Relaxed crystal structures

TaIrB (Pmma), relaxed in PBE:
{"group": "Pmma", "cell": {"a": 10.517, "b": 3.518, "c": 6.126}, "sites": [["Ta", "2f", 0.25, 0.5, 0.1456], ["Ta", "4j", 0.0412, 0.5, 0.7766], ["Ir", "4i", 0.1233, 0, 0.4217], ["Ir", "2e", 0.25, 0, 0.8049], ["B", "4i", 0.0858, 0, 0.0487], ["B", "2f", 0.25, 0.5, 0.5675]]}

TaOsB (Pmma), relaxed in PBE:
{"group": "Pmma", "cell": {"a": 10.969, "b": 3.192, "c": 6.398}, "sites": [["Ta", "2f", 0.25, 0.5, 0.1466], ["Ta", "4j", 0.0433, 0.5, 0.7818], ["Os", "4i", 0.1241, 0, 0.4278], ["Os", "2e", 0.25, 0, 0.8004], ["B", "4i", 0.085, 0, 0.0512], ["B", "2f", 0.25, 0.5, 0.5521]]}

TaIrB2 (Pnma), relaxed in PBE:
{"group": "Pnma", "cell": {"a": 5.519, "b": 3.403, "c": 9.465}, "sites": [["Ta", "4c", 0.8584, 0.25, 0.6448], ["Ir", "4c", 0.8421, 0.25, 0.9338], ["B", "4c", 0.0265, 0.75, 0.8303], ["B", "4c", 0.6829, 0.75, 0.8262]]}

Ta3Ru2IrB3 (Pmma), relaxed in PBE:
{"group": "Pmma", "cell": {"a": 10.77, "b": 3.315, "c": 6.253}, "sites": [["Ta", "2f", 0.25, 0.5, 0.1487], ["Ta", "4j", 0.0413, 0.5, 0.7762], ["Ru", "4i", 0.1254, 0, 0.4253], ["Ir", "2e", 0.25, 0, 0.8004], ["B", "4i", 0.0853, 0, 0.0505], ["B", "2f", 0.25, 0.5, 0.5563]]}

La2Ir5B4 (Fmmm), relaxed in PBE:
{"group": "Fmmm", "cell": {"a": 5.574, "b": 10.143, "c": 11.387}, "sites": [["La", "8i", 0, 0, 0.1422], ["Ir", "4b", 0, 0, 0.5], ["Ir", "8e", 0.25, 0.25, 0], ["Ir", "8f", 0.25, 0.25, 0.25], ["B", "16m", 0, 0.3391, 0.1301]]}
